Relaxed structures from a DFT study of interstitial H in amorphous In-Ga-Zn oxide (In:Ga:Zn = 3:2:1)

They can include metastable forms and reference structures, such as a clean host or a free molecule. Learned potentials proposed many of the starting structures, and made any amorphous part.

A periodic cell (Ga24HIn36O102Zn12, charge +1), relaxed in HSE06:
175
Lattice="13.0278 0 0 0 13.0278 0 0 0 13.0278" pbc="T T T"
Ga 2.774 5.632 0.145
O 7.614 5.781 0.086
In 3.619 0.869 0.297
O 8.947 0.989 0.317
O 7.02 2.836 0.32
O 8.545 10.217 0.284
In 6.233 11.075 0.258
O 9.735 7.965 0.724
O 3.932 3.034 0.825
O 4.464 6.09 0.774
In 12.779 5.15 0.882
Ga 10.4 9.787 0.861
O 11.039 11.509 1.015
Ga 2.84 10.68 1.16
O 5.799 12.922 1.163
In 10.496 2.345 1.328
O 1.17 9.95 1.32
O 1.77 4.848 1.407
In 7.692 8.369 1.374
Zn 7.517 4.431 1.533
O 0.528 12.707 1.708
In 7.446 1.209 1.786
O 3.586 8.673 1.919
O 11.665 3.883 1.95
Ga 2.669 3.33 2.133
O 9.237 5.619 2.199
O 6.529 10.183 2.188
O 3.194 0.796 2.326
O 1.077 2.46 2.354
O 8.691 2.873 2.437
O 12.355 6.596 2.398
In 12.699 10.941 2.412
Ga 4.961 6.098 2.567
O 3.872 11.137 2.623
In 10.414 7.334 2.661
O 11.18 9.449 2.651
Ga 1.436 0.75 2.847
O 6.173 4.774 2.937
O 5.981 7.65 2.939
Ga 4.964 9.455 2.896
O 11.248 1.416 3.048
O 8.525 12.8 3.036
In 4.879 12.96 3.187
O 8.623 8.462 3.312
O 6.233 1.574 3.522
Zn 2.746 7.855 3.511
In 12.543 3.016 3.639
Zn 7.534 11.265 3.712
Ga 10.183 0.163 3.771
O 3.497 3.277 3.773
In 9.167 4.344 3.841
O 3.592 6.141 3.762
O 11.358 11.778 4.147
O 1.052 10.928 4.202
In 5.555 3.376 4.395
In 12.805 6.393 4.407
O 0.693 4.529 4.516
O 4.092 9.261 4.527
Zn 2.953 11.058 4.454
O 0.743 0.909 4.571
In 7.273 7.474 4.568
O 1.194 7.871 4.572
O 11.009 4.09 4.688
O 5.942 11.814 4.659
O 11.026 7.631 4.785
In 10.724 9.747 4.803
Zn 7.773 1.403 4.97
O 3.6 12.887 5.007
In 2.667 4.707 5.061
O 7.634 3.569 5.178
O 8.691 6.084 5.207
O 8.896 10.921 5.349
O 9.543 0.723 5.429
H 9.151 11.856 5.522
In 12.934 12.133 5.495
In 1.144 9.233 6.049
In 2.187 1.122 6.072
O 6.887 8.905 6.099
O 4.475 3.988 6.168
O 12.331 10.222 6.204
Ga 5.204 12.862 6.153
O 6.39 1.201 6.293
Ga 11.394 4.302 6.45
O 6.345 6.246 6.414
In 4.818 9.579 6.41
Ga 7.779 4.951 6.485
O 12.278 5.959 6.586
In 10.147 6.95 6.625
O 2.463 6.015 6.665
O 2.792 10.321 6.664
Zn 10.526 1.35 6.999
O 12.03 2.698 6.999
O 10.122 9.05 7.048
O 1.845 2.894 7.123
Zn 4.425 5.91 7.089
O 1.016 12.73 7.146
O 9.816 4.857 7.239
In 8.338 10.133 7.332
O 3.824 0.768 7.39
O 5.171 11.4 7.382
Ga 0.931 6.283 7.644
Ga 6.737 7.694 7.668
O 4.805 7.883 7.792
O 0.527 8.145 7.762
Zn 7.15 1.979 7.853
In 3.835 2.975 7.94
O 7.424 4.076 8.047
O 8.479 7.07 8.028
Zn 11.818 9.48 7.998
In 3.108 11.884 8.107
O 9.031 1.774 8.244
O 11.195 12.948 8.179
Ga 0.312 3.066 8.277
O 7.941 11.821 8.487
O 7.008 9.26 8.726
O 0.598 4.866 8.848
O 4.367 4.948 8.892
O 5.619 2.308 9.045
In 9.304 3.784 9.117
In 13.025 12.703 9.119
O 2.474 7.135 9.386
Ga 4.014 8.216 9.449
O 12.347 10.583 9.42
In 6.067 11.068 9.397
In 9.466 12.946 9.351
O 11.279 3.695 9.581
O 4.042 9.993 9.643
O 0.226 1.862 9.734
O 1.877 12.083 9.693
O 3.088 2.314 9.808
In 6.269 4.307 9.768
Zn 0.916 8.293 9.806
Ga 8.62 7.063 9.883
O 4.569 12.463 10.023
Ga 4.562 1.247 10.146
O 12.24 7.439 10.083
O 6.94 6.386 10.197
Ga 3.431 5.763 10.268
In 12.084 5.429 10.443
O 9.747 5.76 10.533
O 7.896 3.228 10.59
O 9.223 8.547 10.809
O 9.744 11.493 10.947
O 9.881 1.229 10.951
O 4.501 7.204 10.986
In 1.659 2.942 11.132
In 2.991 11.101 11.135
In 11.591 2.463 11.224
O 1.32 9.629 11.241
Ga 12.666 10.505 11.211
O 6.863 10.886 11.327
Ga 8.565 10.158 11.423
O 2.631 4.782 11.539
Zn 10.998 7.932 11.522
O 5.403 4.7 11.629
O 12.673 12.304 11.582
O 12.981 3.993 11.829
O 4.962 1.581 11.896
Ga 6.293 6.411 11.959
Ga 8.534 2.378 12.059
O 11.589 6.198 12.522
O 11.873 9.381 12.5
In 10.452 12.72 12.486
O 1.735 1.522 12.581
O 9.96 3.502 12.592
Ga 5.34 3.23 12.7
In 9.62 5.602 12.823
O 2.15 7.322 12.782
O 4.222 10.235 12.817
O 6.276 8.088 12.885
O 2.526 12.106 12.932
Ga 0.469 0.257 12.972
O 11.852 1.295 12.972
In 4.145 8.131 12.977
Zn 0.794 8.645 13.007

A periodic cell (Ga24HIn36O102Zn12, charge +1), relaxed in r2SCAN:
175
Lattice="13.0278 0 0 0 13.0278 0 0 0 13.0278" pbc="T T T"
Zn 0.768 8.617 0.008
Ga 2.789 5.602 0.177
O 7.592 5.926 0.173
O 8.509 10.18 0.242
In 3.68 0.845 0.304
O 8.953 0.991 0.319
O 7.045 2.888 0.334
In 6.277 11.017 0.25
O 9.787 7.952 0.64
O 4.484 6.081 0.787
Ga 10.368 9.803 0.835
O 3.978 3.025 0.872
In 12.806 5.126 0.881
O 10.997 11.527 1.003
O 5.788 12.902 1.121
Ga 2.821 10.671 1.17
In 10.515 2.338 1.346
In 7.691 8.195 1.285
O 1.141 9.951 1.33
O 1.801 4.819 1.451
Zn 7.521 4.448 1.567
O 0.51 12.708 1.711
In 7.451 1.229 1.781
O 3.542 8.676 1.909
O 11.657 3.902 1.995
O 9.282 5.643 2.142
Ga 2.691 3.286 2.173
O 6.532 10.162 2.218
O 3.191 0.791 2.332
O 1.071 2.447 2.334
O 8.699 2.922 2.443
O 12.409 6.618 2.371
In 12.661 10.963 2.42
Ga 4.961 6.033 2.595
In 10.467 7.367 2.631
O 11.143 9.47 2.621
O 3.874 11.124 2.633
Ga 1.431 0.739 2.844
O 5.944 7.616 2.909
Ga 4.964 9.402 2.879
O 6.208 4.745 3.033
O 11.242 1.414 3.079
O 8.482 12.807 3.105
O 8.597 8.363 3.191
In 4.89 12.925 3.167
O 6.2 1.566 3.451
Zn 2.726 7.833 3.49
In 12.563 2.987 3.674
Zn 7.644 11.027 3.683
O 3.49 3.199 3.84
In 9.269 4.402 3.806
O 3.568 6.114 3.756
Ga 10.147 0.201 3.87
O 11.361 11.832 4.145
O 1.018 10.931 4.234
In 12.819 6.364 4.403
Zn 2.918 11.034 4.442
In 5.579 3.269 4.475
O 0.724 4.506 4.525
In 7.265 7.47 4.542
O 4.075 9.27 4.511
O 0.725 0.935 4.569
O 1.202 7.86 4.572
O 11.081 4.19 4.706
O 6.166 12.04 4.701
O 11.081 7.675 4.772
In 10.683 9.796 4.792
Zn 7.571 0.566 4.861
O 3.612 12.849 5
In 2.687 4.689 5.098
O 8.753 6.133 5.206
O 8.862 10.701 5.167
O 7.744 3.69 5.273
O 9.449 0.995 5.399
In 12.897 12.168 5.539
H 8.118 2.85 5.594
In 2.196 1.159 6.04
O 6.794 8.921 6.04
In 1.076 9.253 6.027
O 6.334 1.353 6.199
O 4.524 4.002 6.193
O 12.274 10.262 6.243
Ga 5.155 12.935 6.191
O 6.346 6.283 6.378
In 4.746 9.56 6.426
Ga 11.445 4.328 6.485
O 12.338 5.979 6.618
In 10.251 7.01 6.633
Ga 7.903 5.183 6.655
O 2.516 6.036 6.682
O 2.751 10.322 6.664
Zn 10.503 1.376 6.969
O 12.053 2.697 6.993
O 1.855 2.934 7.112
Zn 4.471 5.92 7.085
In 8.307 10.269 7.128
O 10.091 9.037 7.168
O 1.048 12.76 7.161
O 9.875 4.9 7.282
O 3.821 0.797 7.385
O 5.143 11.423 7.351
Ga 6.734 7.772 7.637
Ga 1.008 6.328 7.698
Zn 7.165 1.995 7.813
O 4.804 7.882 7.822
O 0.528 8.176 7.771
In 3.842 2.995 7.95
O 8.411 6.946 7.968
Zn 11.743 9.538 8.042
O 7.445 4.096 8.054
In 3.072 11.888 8.107
O 11.201 12.963 8.131
O 9.033 1.813 8.243
Ga 0.322 3.083 8.291
O 7.892 11.932 8.381
O 7.092 9.325 8.648
O 0.661 4.875 8.884
O 4.366 4.96 8.898
O 5.647 2.304 9.025
In 13.023 12.73 9.13
In 9.328 3.803 9.162
In 6.085 11.092 9.345
In 9.454 12.958 9.315
O 2.417 7.125 9.37
O 12.404 10.594 9.43
Ga 3.963 8.221 9.45
O 11.331 3.704 9.568
O 4.027 10.004 9.605
O 0.248 1.865 9.743
O 1.883 12.125 9.73
O 3.11 2.309 9.809
In 6.27 4.314 9.771
Ga 8.615 7.047 9.845
Zn 0.871 8.366 9.781
O 4.581 12.47 10.022
Ga 4.595 1.253 10.148
O 12.21 7.474 10.078
O 6.927 6.408 10.2
Ga 3.389 5.76 10.258
In 12.122 5.451 10.45
O 9.721 5.726 10.516
O 7.892 3.23 10.611
O 9.224 8.524 10.772
O 9.899 1.237 10.937
O 9.741 11.486 10.899
O 4.451 7.205 10.979
In 1.682 2.934 11.14
In 3.018 11.112 11.143
In 11.613 2.477 11.238
Ga 12.7 10.514 11.231
O 1.347 9.619 11.262
O 6.862 10.883 11.278
Ga 8.559 10.143 11.366
O 5.429 4.721 11.646
O 2.666 4.761 11.562
Zn 10.986 7.939 11.552
O 12.675 12.32 11.582
O 5.004 1.609 11.892
O 13.011 3.997 11.859
Ga 6.265 6.443 11.952
Ga 8.543 2.382 12.069
In 10.473 12.727 12.447
O 11.611 6.192 12.504
O 11.886 9.395 12.504
O 1.781 1.529 12.604
O 9.975 3.511 12.593
Ga 5.353 3.254 12.717
In 9.625 5.614 12.842
O 2.108 7.279 12.803
O 6.225 8.154 12.821
O 4.213 10.243 12.82
O 2.494 12.109 12.949
Ga 0.514 0.254 12.971
O 11.881 1.305 12.984
In 4.092 8.129 12.966

A periodic cell (Ga24HIn36O102Zn12, charge +1), relaxed in HSE06:
175
Lattice="13.0278 0 0 0 13.0278 0 0 0 13.0278" pbc="T T T"
Ga 2.784 5.62 0.155
O 7.61 5.87 0.153
O 8.526 10.186 0.247
In 3.637 0.863 0.301
O 8.954 0.998 0.341
O 7.03 2.86 0.337
In 6.272 11.045 0.255
O 9.789 7.962 0.645
O 3.944 3.027 0.839
O 4.471 6.08 0.795
Ga 10.395 9.8 0.824
In 12.788 5.139 0.877
O 11.021 11.521 0.987
O 5.829 12.905 1.146
Ga 2.853 10.678 1.16
In 7.709 8.256 1.282
O 1.168 9.973 1.32
In 10.5 2.345 1.353
O 1.778 4.833 1.41
Zn 7.515 4.441 1.562
O 0.526 12.718 1.704
In 7.457 1.232 1.803
O 3.561 8.686 1.913
O 11.67 3.89 1.967
Ga 2.676 3.321 2.146
O 9.293 5.639 2.155
O 6.542 10.159 2.204
O 3.2 0.782 2.328
O 1.081 2.457 2.355
O 8.693 2.932 2.449
O 12.389 6.609 2.38
In 12.681 10.968 2.403
Ga 4.957 6.056 2.598
In 10.457 7.368 2.621
O 11.166 9.476 2.613
O 3.898 11.133 2.624
Ga 1.444 0.749 2.845
O 5.937 7.628 2.94
Ga 4.975 9.412 2.881
O 6.193 4.757 3.018
O 11.242 1.435 3.082
O 8.499 12.824 3.125
O 8.596 8.356 3.177
In 4.901 12.936 3.164
O 6.195 1.583 3.468
Zn 2.736 7.856 3.504
In 12.555 3.016 3.652
Zn 7.657 11.047 3.696
O 3.495 3.26 3.792
In 9.249 4.412 3.814
O 3.563 6.133 3.756
Ga 10.166 0.216 3.885
O 11.374 11.837 4.143
O 1.032 10.922 4.214
In 5.556 3.299 4.441
In 12.816 6.393 4.397
Zn 2.93 11.045 4.428
O 0.708 4.529 4.517
In 7.274 7.489 4.538
O 4.085 9.3 4.516
O 0.759 0.907 4.572
O 1.205 7.868 4.588
O 11.053 4.163 4.7
O 6.17 12.048 4.684
O 11.061 7.682 4.762
In 10.702 9.8 4.768
Zn 7.583 0.577 4.877
O 3.624 12.854 5
In 2.676 4.704 5.072
O 8.732 6.146 5.214
O 8.876 10.653 5.179
O 7.717 3.714 5.272
O 9.469 0.979 5.417
In 12.924 12.141 5.512
H 8.067 2.875 5.602
O 6.789 8.911 6.034
In 1.091 9.245 6.049
In 2.188 1.126 6.065
O 6.355 1.313 6.232
O 4.493 3.974 6.174
O 12.286 10.242 6.219
Ga 5.161 12.924 6.188
O 6.33 6.278 6.391
In 4.748 9.559 6.43
Ga 11.425 4.337 6.47
O 12.315 5.989 6.584
In 10.23 7.016 6.617
Ga 7.887 5.195 6.667
O 2.495 6.007 6.681
O 2.754 10.309 6.684
Zn 10.501 1.377 6.998
O 12.035 2.722 7.005
O 1.852 2.895 7.125
Zn 4.454 5.907 7.089
In 8.331 10.245 7.144
O 10.099 9.015 7.205
O 1.028 12.735 7.152
O 9.866 4.919 7.277
O 5.148 11.413 7.346
O 3.816 0.779 7.386
Ga 6.723 7.769 7.623
Ga 0.971 6.309 7.664
Zn 7.158 1.985 7.838
O 4.799 7.89 7.819
O 0.533 8.158 7.773
In 3.834 2.986 7.949
O 8.392 6.948 7.97
Zn 11.766 9.534 8.036
O 7.45 4.095 8.063
In 3.093 11.875 8.111
O 11.202 12.983 8.177
O 9.025 1.804 8.269
Ga 0.319 3.076 8.282
O 7.924 11.892 8.407
O 7.078 9.322 8.63
O 0.612 4.876 8.851
O 4.371 4.947 8.898
O 5.63 2.31 9.033
In 0.006 12.726 9.125
In 9.314 3.797 9.161
In 6.1 11.086 9.349
In 9.46 12.954 9.333
O 2.452 7.131 9.383
O 12.391 10.612 9.428
Ga 3.99 8.221 9.464
O 11.294 3.701 9.594
O 4.048 10.001 9.626
O 0.239 1.872 9.739
O 1.892 12.111 9.713
O 3.104 2.313 9.813
In 6.271 4.307 9.774
Ga 8.606 7.049 9.845
Zn 0.896 8.323 9.798
O 4.594 12.468 10
Ga 4.582 1.248 10.147
O 12.235 7.447 10.1
O 6.934 6.385 10.214
Ga 3.415 5.762 10.261
In 12.104 5.437 10.447
O 9.724 5.745 10.517
O 7.89 3.23 10.616
O 9.215 8.53 10.769
O 9.728 11.5 10.923
O 9.882 1.233 10.956
O 4.477 7.199 10.988
In 1.672 2.936 11.136
In 3.023 11.109 11.136
In 11.597 2.472 11.237
O 1.346 9.634 11.246
Ga 12.7 10.523 11.22
O 6.859 10.872 11.293
Ga 8.561 10.146 11.377
O 2.649 4.772 11.545
Zn 10.985 7.933 11.54
O 5.422 4.7 11.646
O 12.677 12.323 11.586
O 13 3.99 11.836
O 4.976 1.585 11.898
Ga 6.281 6.411 11.964
Ga 8.538 2.379 12.076
O 11.593 6.174 12.509
O 11.889 9.395 12.485
In 10.452 12.731 12.463
O 1.75 1.523 12.589
O 9.963 3.504 12.603
Ga 5.346 3.229 12.711
In 9.62 5.598 12.828
O 2.141 7.307 12.795
O 6.247 8.106 12.847
O 4.236 10.229 12.818
O 2.547 12.105 12.934
Ga 0.47 0.275 12.975
O 11.852 1.308 12.981
In 4.125 8.125 12.979
Zn 0.8 8.651 13.017

A periodic cell (Ga24HIn36O102Zn12, charge +1), relaxed in r2SCAN:
175
Lattice="13.0278 0 0 0 13.0278 0 0 0 13.0278" pbc="T T T"
Zn 0.743 8.618 0.029
Ga 2.719 5.575 0.198
O 7.575 5.923 0.178
O 8.486 10.146 0.235
In 3.678 0.802 0.325
O 8.928 0.956 0.305
O 7.045 2.866 0.34
In 6.266 10.985 0.256
O 9.774 7.918 0.627
O 4.422 6.072 0.758
Ga 10.331 9.768 0.848
O 4.014 2.956 0.928
In 12.764 5.005 0.911
O 10.907 11.508 1.016
O 5.768 12.874 1.139
Ga 2.814 10.644 1.188
In 7.661 8.195 1.282
In 10.475 2.255 1.354
O 1.771 4.676 1.429
O 1.128 9.93 1.368
Zn 7.523 4.421 1.558
O 0.353 12.783 1.649
In 7.427 1.161 1.788
O 3.524 8.662 1.882
O 11.709 3.71 2.052
O 9.308 5.514 2.128
Ga 2.674 3.131 2.19
O 6.524 10.111 2.207
In 12.611 10.995 2.323
O 3.17 0.717 2.352
O 1.101 2.249 2.408
O 12.385 6.518 2.378
O 8.69 2.811 2.486
Ga 4.906 6.041 2.551
In 10.448 7.289 2.598
O 11.164 9.411 2.6
O 3.883 11.087 2.641
O 6.156 4.753 2.944
O 5.912 7.596 2.903
Ga 4.942 9.39 2.868
Ga 1.419 0.462 2.972
O 8.372 12.694 3.049
O 10.975 1.266 3.247
O 8.601 8.263 3.17
In 4.888 12.9 3.206
O 6.215 1.539 3.524
Zn 2.721 7.838 3.484
In 12.677 2.905 3.737
O 3.516 6.102 3.727
In 9.202 4.33 3.848
Zn 7.478 11.091 3.774
H 10.438 1.806 3.857
O 3.463 3.178 3.876
O 1.201 11.632 3.878
O 11.436 11.706 4.149
Ga 9.892 12.715 4.067
In 5.542 3.348 4.427
In 12.861 6.426 4.4
O 0.7 4.549 4.54
In 7.253 7.395 4.507
O 1.134 8.044 4.479
O 4.045 9.191 4.502
Zn 2.947 11.052 4.482
O 0.595 1.088 4.681
O 11 3.852 4.727
O 11.054 7.58 4.752
In 10.781 9.699 4.799
O 5.875 11.691 4.768
Zn 7.754 1.467 4.955
O 3.601 12.938 5.02
In 2.668 4.698 5.113
O 9.007 10.885 5.079
O 7.623 3.592 5.177
O 8.747 6.061 5.183
O 9.53 0.907 5.41
In 12.977 12.167 5.525
In 2.194 1.216 6.05
O 6.933 8.943 5.965
O 12.552 10.18 6.125
O 4.499 4.089 6.193
In 1.306 9.037 6.233
Ga 5.175 12.937 6.177
O 6.339 1.306 6.263
In 4.931 9.719 6.28
Ga 11.423 4.284 6.446
O 6.385 6.299 6.359
Ga 7.803 4.977 6.482
O 12.319 5.941 6.598
O 2.45 6.17 6.623
In 10.187 6.969 6.63
O 2.821 10.387 6.564
Zn 10.552 1.389 6.982
O 12.075 2.695 7.036
O 10.186 9.11 6.984
O 1.87 3.004 7.117
Zn 4.455 5.994 7.077
In 8.383 10.345 7.062
O 9.853 4.866 7.239
O 1.091 12.763 7.174
O 3.822 0.84 7.401
O 5.14 11.476 7.406
Ga 6.803 7.801 7.585
Ga 0.957 6.252 7.711
O 4.856 7.951 7.74
Zn 7.186 1.997 7.835
In 3.875 3.015 7.945
O 0.478 8.1 7.868
Zn 11.838 9.56 7.944
O 7.434 4.106 8.043
O 8.497 7.068 7.999
In 3.091 11.933 8.112
O 11.217 12.93 8.104
O 9.065 1.824 8.233
Ga 0.337 3.079 8.311
O 7.916 11.957 8.35
O 7.123 9.388 8.561
O 0.669 4.86 8.927
O 4.377 4.996 8.88
O 5.659 2.32 9.046
In 9.33 3.824 9.128
In 0.004 12.72 9.129
In 6.102 11.108 9.34
In 9.471 12.959 9.296
O 2.473 7.138 9.355
Ga 4.032 8.227 9.396
O 12.391 10.59 9.398
O 11.326 3.705 9.583
O 4.045 10.003 9.613
O 1.882 12.093 9.731
O 0.249 1.853 9.75
O 3.117 2.336 9.8
In 6.279 4.324 9.772
Ga 8.633 7.059 9.858
Zn 0.923 8.263 9.897
O 4.578 12.479 10.032
Ga 4.588 1.264 10.152
O 6.945 6.407 10.2
O 12.244 7.443 10.188
Ga 3.415 5.767 10.268
In 12.108 5.427 10.505
O 9.729 5.725 10.525
O 7.913 3.251 10.607
O 9.238 8.523 10.794
O 9.88 1.22 10.927
O 9.736 11.472 10.878
O 4.481 7.212 10.96
In 1.688 2.936 11.138
In 3.022 11.101 11.15
In 11.591 2.458 11.23
Ga 12.684 10.497 11.201
O 1.337 9.617 11.285
O 6.858 10.876 11.275
Ga 8.556 10.137 11.362
O 5.424 4.707 11.649
O 2.652 4.772 11.554
Zn 10.975 7.909 11.626
O 12.654 12.311 11.56
O 4.989 1.597 11.902
O 13.001 3.957 11.878
Ga 6.258 6.442 11.945
Ga 8.529 2.362 12.061
In 10.457 12.699 12.429
O 11.876 9.408 12.515
O 1.797 1.517 12.58
O 9.962 3.475 12.619
O 11.585 6.127 12.564
Ga 5.343 3.236 12.73
In 9.587 5.569 12.819
O 2.062 7.258 12.8
O 6.199 8.141 12.822
O 4.202 10.23 12.817
Ga 0.505 0.275 12.942
In 4.059 8.111 12.938
O 11.838 1.291 12.972
O 2.468 12.082 12.968

A periodic cell (Ga24HIn36O102Zn12, charge +1), relaxed in HSE06:
175
Lattice="13.0278 0 0 0 13.0278 0 0 0 13.0278" pbc="T T T"
Zn 0.775 8.644 0.012
Ga 2.726 5.591 0.182
O 7.596 5.86 0.158
O 8.506 10.159 0.242
In 3.635 0.818 0.316
O 8.941 0.973 0.32
O 7.035 2.84 0.335
In 6.255 11.018 0.258
O 9.773 7.93 0.639
O 4.42 6.068 0.776
Ga 10.358 9.769 0.84
O 3.98 2.958 0.884
In 12.757 5.03 0.911
O 10.937 11.508 1.001
O 5.803 12.885 1.149
Ga 2.841 10.652 1.175
In 10.47 2.296 1.34
In 7.678 8.265 1.292
O 1.757 4.703 1.403
O 1.15 9.95 1.359
Zn 7.521 4.414 1.552
O 0.378 12.784 1.644
In 7.443 1.167 1.796
O 3.546 8.672 1.896
O 11.75 3.697 2.028
O 9.331 5.514 2.142
Ga 2.672 3.176 2.164
O 6.533 10.12 2.189
O 3.18 0.707 2.342
In 12.628 10.998 2.313
O 1.129 2.262 2.414
O 12.367 6.52 2.392
O 8.696 2.83 2.477
Ga 4.916 6.067 2.563
In 10.44 7.296 2.597
O 11.177 9.427 2.601
O 3.904 11.102 2.622
O 6.16 4.773 2.942
O 5.906 7.619 2.942
Ga 4.955 9.417 2.878
Ga 1.433 0.475 2.968
O 8.411 12.709 3.046
O 10.985 1.314 3.235
O 8.598 8.257 3.168
In 4.898 12.923 3.189
O 6.222 1.563 3.521
Zn 2.737 7.869 3.508
In 12.711 2.939 3.723
O 3.531 6.134 3.743
H 10.485 1.879 3.849
O 3.491 3.246 3.82
Zn 7.508 11.126 3.796
In 9.19 4.341 3.852
O 1.202 11.623 3.874
Ga 9.95 12.81 4.009
O 11.424 11.722 4.147
In 5.547 3.368 4.406
In 12.851 6.448 4.398
O 0.71 4.577 4.53
In 7.256 7.413 4.513
O 1.152 8.027 4.523
O 4.049 9.252 4.514
Zn 2.969 11.071 4.469
O 0.612 1.088 4.669
O 10.997 3.844 4.702
O 5.893 11.762 4.714
O 11.04 7.598 4.75
In 10.757 9.71 4.794
Zn 7.748 1.46 4.973
O 3.596 12.943 5.016
In 2.681 4.717 5.084
O 8.979 10.81 5.12
O 7.617 3.601 5.173
O 8.726 6.07 5.187
O 9.544 0.92 5.399
In 12.982 12.158 5.497
O 6.884 8.915 5.977
In 2.181 1.18 6.071
O 12.522 10.189 6.117
O 4.479 4.048 6.183
In 1.266 9.062 6.247
Ga 5.182 12.911 6.155
O 6.354 1.264 6.285
In 4.877 9.646 6.347
Ga 11.398 4.28 6.425
O 6.374 6.276 6.38
Ga 7.793 4.972 6.487
O 12.291 5.937 6.563
O 2.444 6.113 6.641
In 10.166 6.969 6.617
O 2.801 10.362 6.606
Zn 10.539 1.374 7
O 12.049 2.708 7.041
O 10.178 9.084 7.011
O 1.861 2.954 7.132
Zn 4.446 5.957 7.096
In 8.37 10.307 7.083
O 9.837 4.866 7.225
O 1.062 12.743 7.158
O 3.817 0.816 7.398
O 5.143 11.442 7.38
Ga 6.794 7.775 7.587
Ga 0.917 6.227 7.668
O 4.848 7.924 7.767
Zn 7.166 1.983 7.855
In 3.859 2.997 7.946
O 0.48 8.073 7.858
O 8.491 7.065 8.007
Zn 11.818 9.565 7.953
O 7.435 4.096 8.05
In 3.113 11.925 8.113
O 11.211 12.944 8.149
O 9.046 1.802 8.248
Ga 0.327 3.067 8.299
O 7.935 11.909 8.387
O 7.097 9.37 8.555
O 0.618 4.855 8.892
O 4.378 4.971 8.893
O 5.638 2.321 9.054
In 9.314 3.802 9.116
In 0.01 12.713 9.123
In 6.107 11.094 9.344
In 9.468 12.95 9.315
O 2.503 7.143 9.386
Ga 4.053 8.217 9.435
O 12.378 10.598 9.4
O 11.285 3.704 9.601
O 4.071 9.992 9.636
O 0.234 1.854 9.743
O 1.885 12.068 9.707
O 3.103 2.327 9.804
In 6.28 4.315 9.774
Ga 8.629 7.06 9.865
Zn 0.934 8.232 9.897
O 4.582 12.471 9.999
Ga 4.574 1.253 10.148
O 6.954 6.384 10.213
O 12.26 7.417 10.199
Ga 3.435 5.763 10.28
In 12.088 5.415 10.501
O 9.738 5.75 10.539
O 7.911 3.246 10.603
O 9.228 8.534 10.79
O 9.868 1.219 10.938
O 9.722 11.488 10.905
O 4.506 7.196 10.985
In 1.676 2.938 11.132
In 3.021 11.089 11.139
In 11.581 2.451 11.219
Ga 12.684 10.505 11.197
O 1.332 9.625 11.267
O 6.853 10.867 11.289
Ga 8.554 10.142 11.377
O 2.639 4.775 11.548
O 5.421 4.684 11.649
Zn 10.977 7.909 11.606
O 12.654 12.314 11.562
O 4.965 1.567 11.902
O 12.988 3.95 11.853
Ga 6.278 6.408 11.959
Ga 8.529 2.366 12.062
In 10.439 12.707 12.444
O 11.877 9.406 12.5
O 1.768 1.507 12.558
O 9.954 3.482 12.616
O 11.582 6.119 12.571
Ga 5.342 3.206 12.717
In 9.593 5.57 12.813
O 2.1 7.283 12.803
O 4.22 10.211 12.812
Ga 0.462 0.296 12.942
O 6.227 8.092 12.854
O 2.517 12.076 12.946
O 11.815 1.298 12.967
In 4.098 8.105 12.965
